Relaxed crystal structures

FePtGa (P63/mmc), relaxed in r2SCAN:
{"group": "P6_3/mmc", "cell": {"a": 4.31, "c": 5.32}, "sites": [["Fe", "2a", 0, 0, 0], ["Ga", "2c", "1/3", "2/3", 0.25], ["Pt", "2d", "1/3", "2/3", 0.75]]}

PaFe2Ga (Fm-3m), relaxed in r2SCAN:
{"group": "Fm-3m", "cell": {"a": 6.358}, "sites": [["Pa", "4b", 0.5, 0.5, 0.5], ["Fe", "8c", 0.25, 0.25, 0.25], ["Ga", "4a", 0, 0, 0]]}

Pt2FeGa (I4/mmm), relaxed in r2SCAN:
{"group": "I4/mmm", "cell": {"a": 3.926, "c": 7.395}, "sites": [["Fe", "2a", 0, 0, 0], ["Ga", "2b", 0, 0, 0.5], ["Pt", "4d", 0, 0.5, 0.25]]}
